Relaxed structures from a DFT study of one H2 molecule in amorphous MgSiO3

They can include metastable forms, forms that only their symmetry keeps from distorting, and reference structures, such as a clean host or a free molecule. Many lattices were held, and may come from another functional. Learned potentials proposed many of the starting structures, and made any amorphous part.

A cell of the film with one added H2 (2 H, 22 Mg, 66 O and 22 Si atoms), relaxed in r2SCAN+rVV10:
112
Lattice="11.1061 0.2487 0.2754 0.2443 10.8023 -0.1162 0.2695 -0.1148 10.902" pbc="T T T"
O 7.791 10.389 0.165
Si 4.966 7.331 0.251
O 10.281 9.77 0.288
O 5.737 8.724 0.425
O 4.851 2.971 0.502
O 10.103 6.685 0.52
O 5.833 6.05 0.639
Si 3.82 1.726 0.719
Mg 8.682 8.458 0.686
O 4.611 0.364 0.812
H 0.68 3.478 0.824
O 9.246 1.565 0.865
O 9.264 4.17 1.002
O 1.397 6.713 0.973
Mg 3.791 9.597 1.228
Mg 7.604 2.822 1.3
O 3.746 7.54 1.325
H 1.077 3.344 1.449
Si 9.46 5.636 1.612
Mg 6.47 10.508 1.64
O 3.316 4.962 1.751
O 8.07 6.465 1.751
Si 2.696 6.383 1.911
Si 6.585 5.845 2.064
O 3.135 2.172 2.155
Mg 10.292 2.512 2.189
O 6.551 4.294 2.385
O 2.571 10.496 2.409
O 6.767 1.451 2.487
Mg 4.551 3.75 2.498
O 7.707 9.065 2.591
O 10.168 5.536 3.046
Si 2.151 1.185 3.123
O 5.173 9.488 3.064
O 0.622 1.756 3.185
O 6.05 6.874 3.238
O 2.379 6.743 3.444
Si 6.414 8.517 3.448
O 8.944 2.37 3.68
Si 7.462 1.752 3.895
O 10.065 7.929 4.206
Mg 3.521 9.955 4.247
O 4.491 4.298 4.428
Mg 0.993 7.711 4.373
Si 9.806 6.351 4.452
Mg 8.862 9.453 4.477
O 2.915 1.14 4.558
O 6.495 2.664 4.812
O 7.559 0.404 4.856
Mg 3.022 5.502 4.935
O 1.653 9.5 4.855
O 6.954 8.47 4.983
Mg 10.372 1.906 5.07
O 8.481 5.782 5.132
O 10.292 10.687 5.218
O 11.156 6.046 5.345
Si 5.453 3.651 5.531
O 1.859 3.921 5.474
Mg 6.688 6.508 5.532
O 4.293 8.961 5.751
Si 0.566 10.213 5.798
Si 0.408 4.445 5.899
O 2.052 7.085 5.999
Mg 2.386 2.121 6.127
O 10.301 3.662 6.071
O 0.614 1 6.366
O 6.388 4.655 6.396
O 4.471 6.463 6.374
Si 3.471 7.763 6.444
Si 7.519 0.665 6.526
O 4.49 2.79 6.596
Mg 8.389 4.129 6.596
O 5.845 0.595 6.743
Mg 6.154 9.163 6.714
O 8.314 1.994 6.923
O 8.052 10.016 7.062
Mg 0.604 7.252 7.432
O 11.414 9.551 7.406
O 0.596 5.013 7.466
O 6.956 7.196 7.451
O 9.708 7.507 7.534
Si 4.871 1.545 7.608
O 3.375 0.909 7.854
O 3.07 8.281 7.938
Mg 5.518 5.826 7.971
Mg 9.578 9.412 8.083
O 1.937 2.861 8.336
Si 8.381 6.936 8.268
Mg 10.592 1.461 8.366
O 8.49 5.312 8.451
O 5.382 9.452 8.57
Si 0.754 3.943 8.699
Si 2.312 1.386 9.039
O 5.558 1.878 9.008
O 10.549 3.287 9.134
Si 4.076 8.679 9.131
O 1.04 0.458 9.18
O 5.28 4.465 9.213
O 9.398 0.267 9.29
O 0.893 7.457 9.4
O 4.675 7.162 9.614
O 8.284 7.943 9.6
Mg 6.908 9.405 9.765
Si 5.858 3.218 9.946
Mg 8.968 4.08 9.88
Mg 1.186 9.412 9.856
O 1.096 4.848 9.986
O 3.176 9.328 10.292
O 7.407 3.147 10.364
O 2.973 1.67 10.463
Si 0.814 6.359 10.547
Si 9.312 0.101 10.909

A cell of the film with one added H2 (2 H, 22 Mg, 66 O and 22 Si atoms), relaxed in r2SCAN+rVV10:
112
Lattice="11.1061 0.2487 0.2754 0.2443 10.8023 -0.1162 0.2695 -0.1148 10.902" pbc="T T T"
O 7.78 10.382 0.128
O 10.262 9.74 0.181
Si 4.966 7.347 0.252
O 5.731 8.745 0.408
O 4.862 2.977 0.497
O 10.115 6.645 0.518
O 5.842 6.072 0.637
Mg 8.671 8.434 0.641
Si 3.817 1.745 0.72
O 4.594 0.376 0.807
O 9.233 1.532 0.851
O 9.317 4.128 1.049
O 1.396 6.729 0.996
Mg 3.755 9.618 1.207
Mg 7.586 2.803 1.293
O 3.746 7.565 1.326
Si 9.487 5.612 1.635
Mg 6.458 10.491 1.609
O 3.346 4.992 1.743
O 8.086 6.428 1.75
Si 2.706 6.4 1.918
Si 6.59 5.838 2.059
O 3.143 2.199 2.156
Mg 10.245 2.478 2.195
O 6.547 4.286 2.376
H 10.546 10.158 2.367
O 2.56 10.527 2.409
O 6.773 1.426 2.48
Mg 4.547 3.761 2.501
O 7.706 9.052 2.574
H 10.782 10.381 3.046
Si 2.144 1.223 3.113
O 10.192 5.545 3.071
O 5.172 9.488 3.059
O 0.614 1.8 3.155
O 6.06 6.868 3.235
Si 6.413 8.516 3.44
O 2.387 6.753 3.453
O 8.934 2.347 3.702
Si 7.446 1.733 3.898
O 10.066 7.926 4.233
Mg 3.507 9.974 4.235
O 4.482 4.303 4.43
Mg 0.992 7.711 4.379
Mg 8.874 9.462 4.432
Si 9.809 6.349 4.476
O 2.89 1.162 4.558
O 6.464 2.646 4.794
O 7.554 0.386 4.86
Mg 3.019 5.507 4.943
O 1.627 9.512 4.856
O 6.952 8.472 4.976
Mg 10.36 1.91 5.101
O 8.48 5.771 5.139
O 10.263 10.678 5.333
O 11.148 6.048 5.386
Si 5.444 3.647 5.527
O 1.859 3.932 5.495
Mg 6.687 6.507 5.523
O 4.275 8.973 5.74
Si 0.578 10.214 5.85
Si 0.41 4.447 5.933
O 2.047 7.089 6
Mg 2.393 2.134 6.141
O 10.306 3.659 6.108
O 0.627 1.006 6.384
O 6.383 4.65 6.387
O 4.47 6.475 6.368
Si 3.465 7.771 6.438
Si 7.506 0.662 6.53
O 4.481 2.796 6.601
Mg 8.382 4.13 6.606
O 5.829 0.604 6.729
Mg 6.138 9.169 6.697
O 8.294 2.003 6.905
O 8.01 10.022 7.099
Mg 0.6 7.221 7.439
O 6.957 7.19 7.442
O 0.604 5.018 7.501
O 9.704 7.528 7.54
O 11.469 9.549 7.471
Si 4.871 1.552 7.611
O 3.381 0.911 7.87
O 3.064 8.281 7.935
Mg 5.512 5.834 7.964
Mg 9.588 9.441 8.037
O 1.942 2.861 8.332
Si 8.379 6.934 8.264
Mg 10.599 1.498 8.373
O 8.505 5.309 8.438
O 5.373 9.451 8.553
Si 0.775 3.944 8.734
Si 2.313 1.393 9.048
O 5.575 1.889 9.003
Si 4.071 8.682 9.125
O 9.378 0.301 9.247
O 1.035 0.475 9.181
O 10.559 3.302 9.163
O 5.284 4.474 9.209
O 0.915 7.406 9.396
O 4.668 7.168 9.617
O 8.259 7.902 9.613
Mg 1.176 9.387 9.737
Mg 6.91 9.392 9.725
Si 5.867 3.23 9.942
Mg 8.984 4.104 9.896
O 1.138 4.812 10.039
O 3.158 9.338 10.272
O 7.417 3.176 10.366
O 2.96 1.698 10.473
Si 0.836 6.333 10.564
Si 9.296 0.093 10.858

A cell of the film with one added H2 (2 H, 22 Mg, 66 O and 22 Si atoms), relaxed in r2SCAN+rVV10:
112
Lattice="11.1061 0.2487 0.2754 0.2443 10.8023 -0.1162 0.2695 -0.1148 10.902" pbc="T T T"
O 10.264 9.747 0.223
O 7.78 10.386 0.15
Si 4.957 7.338 0.253
O 5.723 8.734 0.422
O 4.866 2.978 0.492
O 10.117 6.663 0.524
O 5.838 6.064 0.629
Si 3.827 1.743 0.716
Mg 8.676 8.442 0.667
O 4.612 0.376 0.802
O 9.233 1.543 0.856
O 9.326 4.14 1.042
O 1.413 6.688 0.966
Mg 3.792 9.612 1.219
Mg 7.589 2.811 1.296
O 3.742 7.557 1.332
Si 9.484 5.624 1.633
Mg 6.467 10.504 1.631
O 3.368 4.984 1.748
O 8.08 6.436 1.736
Si 2.707 6.383 1.914
Si 6.587 5.841 2.052
O 3.163 2.203 2.155
Mg 10.251 2.507 2.18
H 0.299 8.803 2.228
O 6.554 4.29 2.377
H 0.819 9.309 2.43
O 2.592 10.543 2.405
O 6.761 1.446 2.486
Mg 4.562 3.752 2.511
O 7.709 9.055 2.581
Si 2.158 1.237 3.108
O 0.626 1.808 3.126
O 10.176 5.556 3.075
O 5.178 9.494 3.061
O 6.056 6.87 3.226
O 2.368 6.734 3.443
Si 6.415 8.513 3.44
O 8.935 2.368 3.684
Si 7.451 1.752 3.896
Mg 3.529 9.992 4.247
Mg 0.985 7.737 4.346
O 10.034 7.925 4.266
O 4.484 4.305 4.439
Si 9.796 6.346 4.49
Mg 8.853 9.456 4.502
O 2.894 1.178 4.557
O 6.479 2.661 4.808
O 7.552 0.403 4.854
Mg 3.012 5.51 4.939
O 1.668 9.516 4.859
O 6.946 8.463 4.978
Mg 10.377 1.917 5.06
O 8.469 5.758 5.151
O 10.303 10.698 5.206
O 11.146 6.047 5.383
Si 5.443 3.648 5.539
O 1.857 3.927 5.486
Mg 6.678 6.502 5.534
O 4.29 8.98 5.747
Si 0.571 10.221 5.797
Si 0.407 4.442 5.92
O 2.047 7.1 5.989
Mg 2.387 2.134 6.146
O 10.302 3.656 6.084
O 0.617 1.006 6.366
O 6.376 4.649 6.406
O 4.468 6.482 6.372
Si 3.464 7.781 6.435
Si 7.513 0.666 6.523
O 4.483 2.78 6.602
Mg 8.382 4.125 6.606
O 5.842 0.59 6.748
Mg 6.15 9.161 6.707
O 8.302 1.998 6.917
O 8.058 10.009 7.037
Mg 0.597 7.238 7.419
O 11.413 9.554 7.403
O 0.601 5.003 7.49
O 6.956 7.19 7.451
O 9.704 7.508 7.547
Si 4.875 1.542 7.618
O 3.387 0.896 7.878
O 3.063 8.296 7.932
Mg 5.505 5.837 7.971
Mg 9.575 9.415 8.073
O 1.939 2.842 8.33
Si 8.376 6.929 8.274
Mg 10.595 1.46 8.361
O 8.496 5.306 8.456
O 5.381 9.448 8.564
Si 0.763 3.923 8.716
O 5.579 1.886 9.006
Si 2.313 1.375 9.05
O 10.552 3.273 9.14
Si 4.071 8.683 9.127
O 1.038 0.447 9.18
O 5.279 4.471 9.208
O 9.373 0.281 9.265
O 0.909 7.414 9.39
O 4.663 7.166 9.616
O 8.267 7.926 9.609
Mg 1.184 9.385 9.818
Mg 6.9 9.395 9.76
Si 5.87 3.231 9.941
Mg 8.991 4.088 9.892
O 1.106 4.8 10.021
O 3.17 9.335 10.287
O 7.419 3.175 10.368
O 2.958 1.682 10.477
Si 0.83 6.324 10.546
Si 9.298 0.092 10.88

A cell of the film with one added H2 (2 H, 22 Mg, 66 O and 22 Si atoms), relaxed in r2SCAN+rVV10:
112
Lattice="11.1061 0.2487 0.2754 0.2443 10.8023 -0.1162 0.2695 -0.1148 10.902" pbc="T T T"
O 7.794 10.376 0.164
Si 4.977 7.343 0.264
O 10.284 9.755 0.293
O 5.738 8.741 0.433
O 4.857 2.979 0.49
O 10.104 6.684 0.549
O 5.853 6.069 0.648
Si 3.82 1.74 0.711
Mg 8.688 8.444 0.693
O 4.606 0.374 0.801
O 9.238 1.548 0.862
O 9.322 4.148 1.043
O 1.414 6.705 0.953
Mg 3.781 9.612 1.222
Mg 7.598 2.804 1.319
O 3.75 7.556 1.331
Si 9.485 5.625 1.646
Mg 6.461 10.498 1.627
O 3.356 4.982 1.736
O 8.084 6.434 1.783
Si 2.705 6.386 1.902
O 3.15 2.2 2.146
Si 6.588 5.839 2.078
Mg 10.251 2.519 2.179
O 6.547 4.285 2.389
O 2.558 10.537 2.385
O 6.749 1.438 2.49
Mg 4.551 3.75 2.503
O 7.699 9.058 2.593
Si 2.139 1.23 3.092
O 0.615 1.82 3.124
O 10.193 5.541 3.081
O 5.162 9.491 3.06
O 6.046 6.872 3.244
O 2.363 6.733 3.432
Si 6.402 8.518 3.45
O 8.92 2.372 3.673
Si 7.442 1.746 3.898
O 10.06 7.936 4.218
Mg 3.505 9.993 4.228
O 4.48 4.298 4.434
Mg 0.992 7.707 4.373
O 2.877 1.174 4.542
Si 9.802 6.361 4.478
Mg 8.853 9.459 4.467
O 6.474 2.656 4.813
O 1.647 9.502 4.823
O 7.55 0.402 4.858
Mg 3.018 5.513 4.923
O 6.939 8.478 4.986
Mg 10.366 1.924 5.052
O 8.47 5.79 5.143
O 10.291 10.705 5.182
O 11.147 6.072 5.39
Si 5.442 3.651 5.536
O 1.853 3.941 5.491
Mg 6.668 6.516 5.538
O 4.274 9.033 5.754
Si 0.559 10.217 5.767
Si 0.398 4.452 5.916
O 2.079 7.087 5.995
Mg 2.376 2.134 6.131
O 10.293 3.671 6.057
O 4.535 6.532 6.312
O 0.609 0.998 6.351
O 6.378 4.652 6.4
Si 3.491 7.797 6.421
Si 7.517 0.668 6.527
O 4.478 2.791 6.604
Mg 8.383 4.133 6.61
O 5.845 0.6 6.749
Mg 6.149 9.178 6.71
O 8.313 1.996 6.919
O 8.056 10.017 7.055
Mg 0.602 7.241 7.42
O 11.405 9.54 7.365
O 0.565 4.996 7.493
O 6.967 7.191 7.463
Si 4.869 1.546 7.614
O 9.709 7.499 7.551
O 3.379 0.903 7.867
O 3.091 8.265 7.934
Mg 5.511 5.847 7.963
H 2.978 5.476 8.089
Mg 9.581 9.403 8.067
O 1.912 2.834 8.338
Si 8.384 6.923 8.285
Mg 10.594 1.434 8.359
O 8.505 5.299 8.464
H 3.329 5.064 8.607
O 5.39 9.455 8.571
Si 0.729 3.914 8.717
Si 2.305 1.367 9.045
O 5.564 1.89 9.007
O 10.529 3.249 9.129
Si 4.086 8.678 9.13
O 1.043 0.424 9.176
O 5.365 4.485 9.224
O 9.402 0.243 9.287
O 0.894 7.421 9.392
O 4.695 7.17 9.624
O 8.283 7.919 9.622
Mg 6.918 9.389 9.762
Mg 8.983 4.072 9.899
Mg 1.19 9.384 9.873
Si 5.893 3.215 9.952
O 1.039 4.794 10.032
O 3.178 9.323 10.287
O 7.435 3.124 10.384
O 2.955 1.68 10.469
Si 0.807 6.331 10.549
Si 9.558 10.886 10.79

A cell of the film (22 Mg, 66 O and 22 Si atoms), relaxed in r2SCAN+rVV10:
110
Lattice="11.1061 0.2487 0.2754 0.2443 10.8023 -0.1162 0.2695 -0.1148 10.902" pbc="T T T"
O 7.787 10.377 0.156
Si 4.964 7.336 0.256
O 10.278 9.761 0.283
O 5.732 8.73 0.423
O 4.861 2.975 0.494
O 10.109 6.666 0.525
O 5.842 6.061 0.637
Si 3.824 1.736 0.715
Mg 8.685 8.445 0.684
O 4.61 0.37 0.804
O 9.225 1.553 0.857
O 9.319 4.142 1.037
O 1.4 6.721 0.979
Mg 3.783 9.608 1.224
Mg 7.58 2.81 1.298
O 3.745 7.553 1.331
Si 9.484 5.622 1.633
Mg 6.464 10.498 1.629
O 3.341 4.98 1.737
O 8.082 6.433 1.759
Si 2.7 6.388 1.912
Si 6.587 5.838 2.064
O 3.152 2.192 2.151
Mg 10.245 2.511 2.182
O 6.545 4.286 2.382
O 2.561 10.526 2.392
O 6.761 1.439 2.486
Mg 4.545 3.755 2.502
O 7.704 9.055 2.586
Si 2.142 1.22 3.097
O 0.617 1.81 3.125
O 10.191 5.546 3.068
O 5.169 9.489 3.061
O 6.052 6.869 3.235
O 2.375 6.737 3.446
Si 6.408 8.514 3.445
O 8.929 2.37 3.685
Si 7.448 1.747 3.896
O 10.063 7.933 4.22
Mg 3.509 9.978 4.236
O 4.485 4.305 4.433
Mg 0.993 7.711 4.376
O 2.881 1.163 4.546
Si 9.808 6.356 4.471
Mg 8.858 9.457 4.474
O 6.476 2.656 4.807
O 1.649 9.505 4.837
O 7.551 0.4 4.855
Mg 3.019 5.508 4.942
O 6.946 8.469 4.981
Mg 10.374 1.922 5.058
O 8.478 5.78 5.137
O 10.293 10.703 5.195
O 11.15 6.058 5.379
Si 5.446 3.651 5.532
O 1.857 3.932 5.487
Mg 6.684 6.508 5.533
O 4.283 8.983 5.746
Si 0.562 10.219 5.781
Si 0.408 4.451 5.921
O 2.057 7.092 6
Mg 2.384 2.13 6.132
O 10.302 3.667 6.079
O 0.613 1.002 6.358
O 6.384 4.652 6.396
O 4.481 6.483 6.368
Si 3.472 7.779 6.439
Si 7.516 0.666 6.524
O 4.484 2.787 6.597
Mg 8.386 4.129 6.604
O 5.843 0.595 6.746
Mg 6.149 9.169 6.707
O 8.307 1.997 6.918
O 8.054 10.015 7.053
Mg 0.605 7.247 7.432
O 11.408 9.549 7.384
O 0.601 5.008 7.492
O 6.962 7.191 7.454
O 9.71 7.503 7.543
Si 4.873 1.547 7.612
O 3.384 0.902 7.866
O 3.07 8.285 7.937
Mg 5.515 5.836 7.97
Mg 9.579 9.409 8.072
O 1.94 2.849 8.335
Si 8.384 6.927 8.274
Mg 10.6 1.454 8.366
O 8.499 5.303 8.454
O 5.384 9.447 8.567
Si 0.764 3.931 8.721
Si 2.315 1.377 9.045
O 5.572 1.889 9.004
O 10.557 3.275 9.143
Si 4.076 8.68 9.13
O 1.045 0.444 9.179
O 5.28 4.473 9.209
O 9.399 0.26 9.283
O 0.9 7.435 9.402
O 4.671 7.164 9.618
O 8.283 7.926 9.609
Mg 6.91 9.39 9.758
Si 5.866 3.23 9.942
Mg 8.989 4.082 9.892
Mg 1.188 9.398 9.864
O 1.107 4.818 10.021
O 3.176 9.33 10.291
O 7.415 3.172 10.367
O 2.964 1.678 10.471
Si 0.823 6.34 10.554
Si 9.306 0.089 10.9

A cell of the film (22 Mg, 66 O and 22 Si atoms), relaxed in r2SCAN+rVV10:
110
Lattice="10.9945 -0.0301 -0.0708 -0.03 10.5955 -0.1813 -0.0711 -0.1812 11.2351" pbc="T T T"
O 2.814 8.193 -0.076
Mg 2.589 1.46 0.084
Si 1.146 4.561 0.21
O 4.032 0.001 0.263
O 4.246 3.889 0.4
Mg 6.755 1.372 0.519
Si 9.445 3.48 0.638
O 8.274 4.579 0.897
Si 3.449 9.337 0.919
O 10.335 9.53 0.97
O 10.885 4.062 1.098
O 9.062 1.999 1.236
O 8.304 7.205 1.234
O 2.079 5.463 1.262
O 6.933 10.304 1.376
Mg 4.164 5.819 1.531
O 6.067 5.73 1.585
O 4.729 8.683 1.723
Si 7.661 5.894 1.793
O 3.12 2.068 1.904
Si 4.373 3.089 1.86
Mg 8.578 8.981 1.924
O 5.846 2.402 2.026
O 2.366 9.884 2.01
Si 5.918 9.606 2.407
Mg 0.487 10.174 2.531
Si 9.501 1.515 2.837
Si 1.72 6.008 2.814
O 0.508 7.094 2.773
O 0.123 1.557 2.919
O 4.156 4.287 2.891
Mg 3.386 0.634 3.211
O 3.125 6.773 3.23
O 9.062 0.026 3.271
O 7.827 5.448 3.393
O 6.825 8.777 3.433
Mg 5.882 4.819 3.496
O 5.254 0.167 3.579
Mg 6.756 1.685 3.735
O 8.638 2.591 3.653
O 1.389 4.78 3.75
Mg 1.209 2.875 3.819
O 9.158 7.933 3.836
Si 10.721 7.632 4.032
O 0.396 9.211 4.31
O 5.428 6.389 4.508
Mg 7.278 7.147 4.499
O 2.499 1.628 4.591
Si 3.938 6.962 4.748
O 6.303 3.36 4.816
Mg 8.403 4.102 4.847
Mg 8.423 9.652 4.804
O 4.024 8.495 5.238
Mg 5.501 9.872 5.266
O 0.008 6.683 5.353
O 7.359 0.702 5.509
O 0.413 3.361 5.66
Mg 1.282 5.189 5.728
O 3.101 6.077 5.838
Si 0.185 9.774 5.925
O 10.869 0.766 5.961
Si 3.185 1.675 6.036
O 7.012 8.594 5.959
O 3.967 3.128 6.211
O 8.065 5.942 6.165
O 4.128 0.445 6.293
Si 5.572 3.324 6.258
O 9.772 9.056 6.254
O 8.609 3 6.532
Si 0.427 2.156 6.719
Mg 9.721 7.136 6.702
Si 7.706 1.667 6.787
O 1.448 9.416 6.751
O 5.7 4.81 6.903
Mg 3.331 9.352 6.957
O 2.02 1.853 7.191
O 6.23 2.245 7.255
Si 7.016 5.663 7.392
Mg 3.754 5.329 7.529
Si 6.575 8.513 7.516
O 1.825 4.692 7.85
O 5.32 9.459 7.759
O 10.509 5.814 7.921
O 6.212 6.969 7.912
O 8.327 0.85 8.042
O 10.858 2.531 8.111
Mg 9.494 4 8.073
O 7.868 8.871 8.46
O 7.805 4.934 8.578
Si 0.952 5.763 8.722
Mg 2.413 3.03 8.806
O 2.015 7.01 8.761
O 2.997 9.444 8.952
O 4.168 4.228 9.093
Si 8.003 10.375 9.063
Mg 4.715 -0.125 9.603
Si 2.07 8.377 9.674
Mg 10.55 1.664 9.789
O 3.822 1.79 9.758
O 0.483 8.698 9.934
O 9.47 -0.135 10.06
O 6.733 0.164 10.082
Si 4.685 3.138 10.156
O 9.296 3.145 10.249
Mg 7.487 4.195 10.272
O 0.625 5.397 10.275
O 6.233 2.807 10.42
O 1.613 3.075 10.671
Si 10.723 9.806 10.748
O 0.718 0.556 10.975

A cell of the film with one added H2 (2 H, 22 Mg, 66 O and 22 Si atoms), relaxed in r2SCAN+rVV10:
112
Lattice="10.9945 -0.0301 -0.0708 -0.03 10.5955 -0.1813 -0.0711 -0.1812 11.2351" pbc="T T T"
O 2.806 8.19 -0.077
Mg 2.588 1.457 0.086
Si 1.141 4.562 0.212
O 4.025 -0.005 0.261
O 4.261 3.904 0.408
Mg 6.779 1.386 0.513
Si 9.427 3.495 0.624
O 8.253 4.586 0.902
Si 3.445 9.332 0.918
O 10.334 9.526 0.968
O 10.868 4.073 1.09
O 9.054 2.007 1.22
O 8.292 7.199 1.243
O 2.075 5.458 1.27
O 6.931 10.301 1.362
Mg 4.16 5.803 1.557
O 6.064 5.744 1.662
O 4.728 8.678 1.717
Si 7.667 5.89 1.828
O 3.133 2.064 1.897
Si 4.385 3.084 1.862
Mg 8.576 8.98 1.923
O 5.859 2.4 2.02
O 2.366 9.88 2.013
Si 5.918 9.607 2.397
Mg 0.488 10.175 2.526
Si 9.501 1.521 2.822
Si 1.716 6.008 2.819
O 0.511 7.101 2.774
O 0.123 1.56 2.906
O 4.16 4.269 2.909
Mg 3.386 0.634 3.209
O 3.128 6.764 3.234
O 9.055 0.035 3.257
O 7.849 5.442 3.418
O 6.824 8.779 3.426
Mg 5.882 4.816 3.524
O 5.255 0.167 3.57
O 8.646 2.599 3.643
Mg 6.765 1.683 3.729
Mg 1.201 2.876 3.825
O 1.379 4.781 3.754
O 9.159 7.943 3.829
Si 10.721 7.64 4.032
O 0.396 9.219 4.31
O 5.431 6.39 4.53
Mg 7.282 7.154 4.501
O 2.499 1.632 4.589
O 6.308 3.347 4.819
Si 3.938 6.962 4.754
Mg 8.425 9.658 4.798
Mg 8.426 4.097 4.854
O 4.021 8.496 5.235
Mg 5.5 9.874 5.252
O 0.009 6.689 5.351
O 7.365 0.705 5.502
O 0.409 3.361 5.665
Mg 1.274 5.191 5.733
O 3.096 6.076 5.839
Si 0.185 9.776 5.926
O 10.869 0.767 5.963
Si 3.185 1.676 6.035
O 7.014 8.609 5.952
O 8.073 5.949 6.145
O 3.971 3.127 6.216
O 4.129 0.446 6.286
Si 5.578 3.309 6.261
O 9.773 9.055 6.254
O 8.615 2.995 6.536
Si 0.428 2.155 6.725
Mg 9.726 7.135 6.705
Si 7.711 1.662 6.785
O 1.451 9.418 6.75
O 5.709 4.798 6.898
Mg 3.333 9.352 6.957
O 2.022 1.853 7.192
O 6.234 2.231 7.258
Si 7.025 5.661 7.366
Mg 3.756 5.3 7.51
Si 6.573 8.518 7.505
O 1.826 4.687 7.85
O 5.316 9.457 7.76
O 10.512 5.808 7.918
O 6.211 6.967 7.874
O 8.334 0.839 8.036
O 10.862 2.525 8.12
Mg 9.492 3.988 8.099
O 7.859 8.865 8.463
O 7.816 4.942 8.554
Si 0.955 5.761 8.72
Mg 2.414 3.028 8.816
O 2.01 7.013 8.756
O 2.995 9.445 8.952
O 4.163 4.224 9.091
Si 7.999 10.371 9.06
Mg 4.714 -0.123 9.607
Si 2.067 8.377 9.672
Mg 10.533 1.665 9.797
O 3.83 1.794 9.772
O 0.48 8.701 9.93
O 9.463 -0.138 10.063
O 6.731 0.172 10.076
H 6.121 6.234 10.058
Si 4.692 3.146 10.16
O 9.283 3.17 10.236
Mg 7.448 4.277 10.272
O 0.63 5.397 10.274
O 6.245 2.831 10.414
O 1.616 3.075 10.682
Si 10.721 9.805 10.747
H 6.176 6.198 10.81
O 0.711 0.558 10.975

A cell of the film with one added H2 (2 H, 22 Mg, 66 O and 22 Si atoms), relaxed in r2SCAN+rVV10:
112
Lattice="10.9945 -0.0301 -0.0708 -0.03 10.5955 -0.1813 -0.0711 -0.1812 11.2351" pbc="T T T"
O 2.783 8.246 -0.023
Mg 2.667 1.607 0.15
O 4.072 3.359 0.244
Si 1.094 4.51 0.181
O 4.031 0.079 0.317
Mg 6.831 1.476 0.533
Si 9.412 3.425 0.535
O 8.34 4.604 0.804
Si 3.423 9.398 0.937
O 6.256 5.87 1.04
O 10.369 9.567 1.001
O 10.866 3.93 1.07
O 2 5.409 1.21
O 8.934 2.009 1.256
O 8.529 7.223 1.259
O 6.887 10.358 1.356
Si 7.779 5.924 1.689
O 4.72 8.661 1.725
Si 4.332 3.174 1.83
Mg 8.612 9.007 1.948
Mg 4.67 6.538 2.014
O 5.806 2.493 2.132
O 2.41 9.931 2.086
O 3.035 2.225 2.156
Si 5.939 9.617 2.403
O 4.297 4.596 2.554
Mg 0.521 10.203 2.56
Si 1.745 5.962 2.743
Si 9.448 1.536 2.843
O 0.481 7.009 2.771
O 0.065 1.552 2.902
O 3.042 6.885 3.247
O 8.972 0.057 3.298
Mg 3.433 0.674 3.283
O 7.727 5.438 3.282
O 6.87 8.685 3.296
Mg 5.927 4.628 3.523
O 5.285 0.12 3.627
O 8.611 2.612 3.698
Mg 1.281 2.839 3.691
O 1.528 4.744 3.737
Mg 6.762 1.655 3.784
O 9.168 7.894 3.898
Si 10.74 7.581 4.032
O 5.367 6.429 4.168
O 0.397 9.174 4.31
Mg 7.289 7.132 4.447
O 2.428 1.567 4.637
Si 3.915 6.971 4.73
O 6.226 3.284 4.875
Mg 8.506 4.088 4.944
Mg 8.467 9.653 4.855
O 4.099 8.46 5.294
O 0.034 6.628 5.355
Mg 5.518 9.923 5.386
O 7.323 0.686 5.559
O 0.359 3.334 5.576
Mg 1.311 5.123 5.695
O 3.168 6.034 5.823
O 10.824 0.732 5.937
O 7.052 8.565 5.92
Si 0.194 9.753 5.93
Si 3.118 1.647 6.07
O 8.029 5.875 6.175
O 4.089 0.437 6.301
O 3.905 3.102 6.256
Si 5.511 3.289 6.326
O 9.803 9.012 6.289
O 8.524 3.015 6.616
Si 0.354 2.156 6.672
Mg 9.721 7.081 6.685
O 1.477 9.431 6.744
Si 7.656 1.657 6.844
O 5.664 4.808 6.894
Mg 3.349 9.341 6.975
O 1.937 1.834 7.19
O 6.171 2.214 7.321
Si 6.988 5.636 7.431
Si 6.624 8.521 7.49
Mg 3.724 5.371 7.586
O 5.395 9.517 7.68
O 1.804 4.69 7.819
O 10.439 5.775 7.934
O 6.185 6.988 7.854
O 8.321 0.813 8.04
O 10.795 2.528 8.057
Mg 9.342 3.907 8.332
O 7.881 8.866 8.482
Mg 2.429 3.02 8.737
O 7.661 4.98 8.73
Si 0.888 5.72 8.713
O 1.987 6.951 8.81
O 3.092 9.313 8.958
O 4.195 4.195 9.095
Si 8.05 10.378 9.095
Mg 4.733 10.42 9.419
O 3.888 1.672 9.474
Si 2.074 8.337 9.695
Mg 10.779 1.705 9.795
O 0.499 8.706 9.934
Si 4.721 2.974 10.02
O 9.533 -0.128 10.065
O 6.78 0.179 10.117
O 9.379 3.012 10.192
O 0.536 5.331 10.249
H 5.419 7.932 10.2
O 6.274 2.883 10.421
Mg 6.922 4.709 10.548
O 1.54 3.027 10.57
H 5.957 8.295 10.575
Si 10.771 9.822 10.771
O 0.826 0.527 11.026
